Relaxed structures: Cmcm NiB(111) on Pnma TiSi(001)

6 cells of NiB(111) on 4 of TiSi(001), with [3-1-2] along [100]; the film is strained by +3.1% and −3.2% in the plane and +0.3% along its normal. The learned potential PET-MAD placed the film on the substrate, for up to three pairs of terminations. DFT then relaxed up to 6 Å on each side of the interface, with the rest of the substrate held and the rest of the film rigid, and the same atoms of each slab alone.

The interface (72 B, 72 Ni, 40 Si and 40 Ti atoms), relaxed in r2SCAN+rVV10:
224
Lattice="0 6.4998 0 -14.5077 0 0 0 0 38.4" pbc="T T F"
Si -11.789 0.216 7.668
Si -8.162 0.216 7.668
Si -4.535 0.216 7.668
Si -0.908 0.216 7.668
Ti -13.604 1.908 7.766
Ti -9.977 1.908 7.766
Ti -6.35 1.908 7.766
Ti -2.723 1.908 7.766
Si -11.79 3.554 8.593
Si -8.163 3.554 8.593
Si -4.536 3.554 8.593
Si -0.909 3.554 8.593
Ti -13.603 5.382 8.828
Ti -9.976 5.382 8.828
Ti -6.349 5.382 8.828
Ti -2.722 5.382 8.828
Ti -11.789 1.163 10.116
Ti -8.162 1.163 10.116
Ti -4.535 1.163 10.116
Ti -0.908 1.163 10.116
Si -13.602 2.981 10.151
Si -9.975 2.981 10.151
Si -6.348 2.981 10.151
Si -2.721 2.981 10.151
Si -13.602 6.213 11.227
Si -9.975 6.213 11.227
Si -6.348 6.213 11.227
Si -2.721 6.213 11.227
Ti -11.788 4.403 11.275
Ti -8.161 4.403 11.275
Ti -4.534 4.403 11.275
Ti -0.907 4.403 11.275
Si -11.787 0.286 12.646
Si -8.161 0.286 12.646
Si -4.534 0.286 12.646
Si -0.907 0.286 12.646
Ti -13.601 2.107 12.563
Ti -9.974 2.107 12.563
Ti -6.347 2.107 12.563
Ti -2.72 2.107 12.563
Si -11.787 3.536 13.696
Si -8.161 3.536 13.696
Si -4.534 3.536 13.696
Si -0.907 3.536 13.696
Ti -9.972 5.335 13.732
Ti -13.608 5.347 13.766
Ti -6.338 5.353 13.792
Ti -2.719 5.365 13.816
Ti -11.801 1.147 15.027
Ti -8.13 1.135 15.015
Ti -4.528 1.128 15.077
Ti -0.918 1.147 15.066
Si -9.964 2.947 15.112
Si -13.615 2.963 15.136
Si -6.329 2.952 15.161
Si -2.726 2.962 15.208
Si -9.952 6.21 16.099
Ti -11.782 4.387 16.21
Ti -8.142 4.375 16.245
Si -13.616 6.209 16.173
Si -6.318 6.208 16.24
Ti -0.916 4.408 16.306
Si -2.746 6.269 16.284
Ti -4.528 4.386 16.358
Ti -10.073 2.022 17.454
Ti -13.482 2.102 17.514
Si -11.78 0.211 17.6
Si -8.194 0.353 17.606
Ti -6.24 2.017 17.568
Si -0.86 0.381 17.716
Ti -2.758 2.16 17.748
Si -4.514 0.223 18.113
Ti -9.864 5.197 18.465
Si -8.188 3.124 18.601
Si -11.709 3.527 18.583
Si -0.726 3.402 18.744
Ti -6.676 5.233 18.694
Ti -2.51 5.243 18.654
Ti -13.6 5.333 18.693
Si -4.695 3.592 18.828
B -11.737 6.181 19.598
B -6.508 2.782 19.911
B -8.57 6.065 19.981
B -1.786 2.293 20.102
B -4.164 5.741 20.121
B -11.376 2.298 20.168
Ni -0.931 0.399 20.302
Ni -5.687 0.62 20.348
Ni -10.264 0.615 20.406
Ni -13.093 3.405 20.386
Ni -3.26 3.614 20.536
Ni -8.241 4.025 20.593
Ni -12.889 0.994 20.825
Ni -3.282 1.125 20.754
Ni -7.996 1.419 20.82
B -0.163 2.282 20.788
B -4.957 2.49 20.817
B -9.73 2.59 20.83
Ni -0.878 4.38 20.819
Ni -10.779 4.454 20.762
B -12.672 5.4 20.804
Ni -5.627 4.5 20.904
B -2.53 5.659 20.875
B -7.204 5.873 20.938
B -0.047 1.124 22.123
B -4.849 1.289 22.147
B -9.639 1.303 22.202
B -12.22 4.429 22.198
B -2.444 4.471 22.229
Ni -1.673 2.447 22.343
B -7.256 4.598 22.273
Ni -11.347 2.468 22.359
Ni -6.473 2.582 22.388
Ni -13.808 5.716 22.418
Ni -8.909 5.823 22.36
Ni -4.062 5.779 22.378
Ni -6.43 0.019 22.802
Ni -13.741 3.118 22.777
Ni -8.886 3.233 22.819
Ni -4.035 3.198 22.83
Ni -11.29 6.426 22.815
Ni -1.636 6.414 22.79
B -12.935 1.165 22.906
B -3.257 1.203 22.913
B -8.051 1.264 22.936
B -0.847 4.418 22.941
B -10.556 4.457 22.877
B -5.657 4.496 22.987
B -10.456 3.217 24.197
B -5.617 3.208 24.226
B -0.779 3.182 24.214
B -12.871 6.438 24.217
B -8.031 6.459 24.201
B -3.192 6.454 24.219
Ni 0 1.204 24.344
Ni -12.104 4.46 24.348
Ni -9.661 1.229 24.368
Ni -4.82 1.228 24.361
Ni -7.251 4.483 24.399
Ni -2.41 4.464 24.385
Ni -12.042 1.91 24.775
Ni -7.206 1.91 24.775
Ni -2.37 1.91 24.775
Ni -14.46 5.16 24.775
Ni -9.624 5.16 24.775
Ni -4.788 5.16 24.775
B -13.668 3.178 24.932
B -8.832 3.178 24.932
B -3.996 3.178 24.932
B -11.25 6.428 24.932
B -6.414 6.428 24.932
B -1.578 6.428 24.932
B -13.595 1.921 26.217
B -8.759 1.921 26.217
B -3.923 1.921 26.217
B -11.177 5.171 26.217
B -6.341 5.171 26.217
B -1.505 5.171 26.217
Ni -10.386 3.188 26.374
Ni -5.55 3.188 26.374
Ni -0.714 3.188 26.374
Ni -12.804 6.438 26.374
Ni -7.968 6.438 26.374
Ni -3.132 6.438 26.374
Ni -10.344 0.619 26.792
Ni -5.508 0.619 26.792
Ni -0.672 0.619 26.792
Ni -12.761 3.869 26.792
Ni -7.926 3.869 26.792
Ni -3.09 3.869 26.792
B -11.976 1.881 26.922
B -7.14 1.881 26.922
B -2.304 1.881 26.922
B -14.394 5.131 26.922
B -9.558 5.131 26.922
B -4.722 5.131 26.922
B -11.918 0.616 28.22
B -7.082 0.616 28.22
B -2.246 0.616 28.22
B -14.336 3.866 28.22
B -9.5 3.866 28.22
B -4.664 3.866 28.22
Ni -13.532 1.906 28.323
Ni -8.696 1.906 28.323
Ni -3.86 1.906 28.323
Ni -11.114 5.156 28.323
Ni -6.278 5.156 28.323
Ni -1.442 5.156 28.323
Ni -11.1 2.572 28.716
Ni -6.264 2.572 28.716
Ni -1.428 2.572 28.716
Ni -13.518 5.822 28.716
Ni -8.682 5.822 28.716
Ni -3.846 5.822 28.716
B -10.306 0.565 28.961
B -5.471 0.565 28.961
B -0.635 0.565 28.961
B -12.724 3.815 28.961
B -7.889 3.815 28.961
B -3.053 3.815 28.961
Ni -11.887 0.604 30.356
Ni -7.051 0.604 30.356
Ni -2.215 0.604 30.356
B -12.663 2.57 30.413
B -7.827 2.57 30.413
B -2.991 2.57 30.413
Ni -14.305 3.854 30.356
Ni -9.469 3.854 30.356
Ni -4.633 3.854 30.356
B -10.245 5.82 30.413
B -5.409 5.82 30.413
B -0.573 5.82 30.413
Ni -14.289 1.277 30.649
Ni -9.453 1.277 30.649
Ni -4.617 1.277 30.649
Ni -11.871 4.527 30.649
Ni -7.035 4.527 30.649
Ni -2.199 4.527 30.649
B -10.995 2.566 30.846
B -6.16 2.566 30.846
B -1.324 2.566 30.846
B -13.413 5.815 30.846
B -8.578 5.815 30.846
B -3.742 5.815 30.846

The strained slab of Cmcm NiB(111) alone (72 B and 72 Ni atoms), relaxed in r2SCAN+rVV10:
144
Lattice="0 6.4998 0 -14.5077 0 0 0 0 24" pbc="T T F"
B -11.343 2.48 6.702
B -6.507 2.48 6.702
B -1.671 2.48 6.702
B -13.761 5.73 6.702
B -8.925 5.73 6.702
B -4.089 5.73 6.702
Ni -10.481 0.51 6.906
Ni -5.645 0.51 6.906
Ni -0.809 0.51 6.906
Ni -12.899 3.76 6.906
Ni -8.063 3.76 6.906
Ni -3.227 3.76 6.906
Ni -12.864 1.178 7.2
Ni -8.029 1.178 7.2
Ni -3.193 1.178 7.2
B -9.673 2.46 7.155
B -4.837 2.46 7.156
B -0.001 2.46 7.155
Ni -10.447 4.428 7.2
Ni -5.611 4.428 7.2
Ni -0.775 4.428 7.2
B -12.091 5.71 7.156
B -7.255 5.71 7.156
B -2.419 5.71 7.156
B -14.448 1.222 8.576
B -9.612 1.222 8.576
B -4.776 1.222 8.576
B -12.03 4.472 8.576
B -7.194 4.472 8.576
B -2.359 4.472 8.576
Ni -11.26 2.449 8.835
Ni -6.424 2.449 8.835
Ni -1.588 2.449 8.835
Ni -13.678 5.699 8.835
Ni -8.842 5.699 8.835
Ni -4.006 5.699 8.835
Ni -13.643 3.14 9.236
Ni -8.807 3.14 9.236
Ni -3.971 3.14 9.236
Ni -11.225 6.39 9.236
Ni -6.389 6.39 9.236
Ni -1.553 6.39 9.236
B -12.855 1.153 9.349
B -8.02 1.153 9.349
B -3.184 1.153 9.349
B -10.437 4.403 9.349
B -5.602 4.403 9.349
B -0.766 4.403 9.349
B -10.383 3.151 10.64
B -5.547 3.151 10.64
B -0.711 3.151 10.64
B -12.801 6.401 10.64
B -7.965 6.401 10.64
B -3.129 6.401 10.64
Ni -14.438 1.163 10.778
Ni -9.602 1.163 10.778
Ni -4.766 1.163 10.778
Ni -12.02 4.413 10.778
Ni -7.184 4.413 10.778
Ni -2.348 4.413 10.778
Ni -11.977 1.853 11.2
Ni -7.141 1.853 11.2
Ni -2.305 1.853 11.2
Ni -14.395 5.103 11.2
Ni -9.559 5.103 11.2
Ni -4.723 5.103 11.2
B -13.603 3.121 11.357
B -8.767 3.121 11.357
B -3.931 3.121 11.357
B -11.185 6.371 11.357
B -6.349 6.371 11.357
B -1.513 6.371 11.357
B -13.53 1.865 12.643
B -8.694 1.865 12.643
B -3.858 1.865 12.643
B -11.112 5.114 12.643
B -6.276 5.114 12.643
B -1.44 5.114 12.643
Ni -10.321 3.131 12.799
Ni -5.485 3.131 12.799
Ni -0.649 3.131 12.799
Ni -12.739 6.381 12.799
Ni -7.903 6.381 12.799
Ni -3.067 6.381 12.799
Ni -10.278 0.562 13.217
Ni -5.442 0.562 13.217
Ni -0.607 0.562 13.217
Ni -12.696 3.812 13.217
Ni -7.861 3.812 13.217
Ni -3.025 3.812 13.217
B -11.911 1.824 13.347
B -7.075 1.824 13.347
B -2.239 1.824 13.347
B -14.329 5.074 13.347
B -9.493 5.074 13.347
B -4.657 5.074 13.347
B -11.853 0.559 14.645
B -7.017 0.559 14.645
B -2.181 0.559 14.645
B -14.271 3.809 14.645
B -9.435 3.809 14.645
B -4.599 3.809 14.645
Ni -13.466 1.849 14.748
Ni -8.631 1.849 14.748
Ni -3.795 1.849 14.748
Ni -11.049 5.099 14.748
Ni -6.213 5.099 14.748
Ni -1.377 5.099 14.748
Ni -11.035 2.515 15.142
Ni -6.199 2.515 15.142
Ni -1.363 2.515 15.142
Ni -13.453 5.765 15.142
Ni -8.617 5.765 15.142
Ni -3.781 5.765 15.142
B -10.241 0.508 15.386
B -5.405 0.508 15.386
B -0.57 0.508 15.386
B -12.659 3.758 15.386
B -7.824 3.758 15.386
B -2.988 3.758 15.386
Ni -11.822 0.547 16.782
Ni -6.986 0.547 16.782
Ni -2.15 0.547 16.782
B -12.598 2.513 16.838
B -7.762 2.513 16.838
B -2.926 2.513 16.838
Ni -14.239 3.797 16.782
Ni -9.404 3.797 16.782
Ni -4.568 3.797 16.782
B -10.18 5.763 16.838
B -5.344 5.763 16.838
B -0.508 5.763 16.838
Ni -14.224 1.22 17.075
Ni -9.388 1.22 17.075
Ni -4.552 1.22 17.075
Ni -11.806 4.47 17.075
Ni -6.97 4.47 17.075
Ni -2.134 4.47 17.075
B -10.93 2.509 17.272
B -6.095 2.509 17.272
B -1.258 2.509 17.272
B -13.348 5.758 17.272
B -8.512 5.758 17.272
B -3.676 5.758 17.272
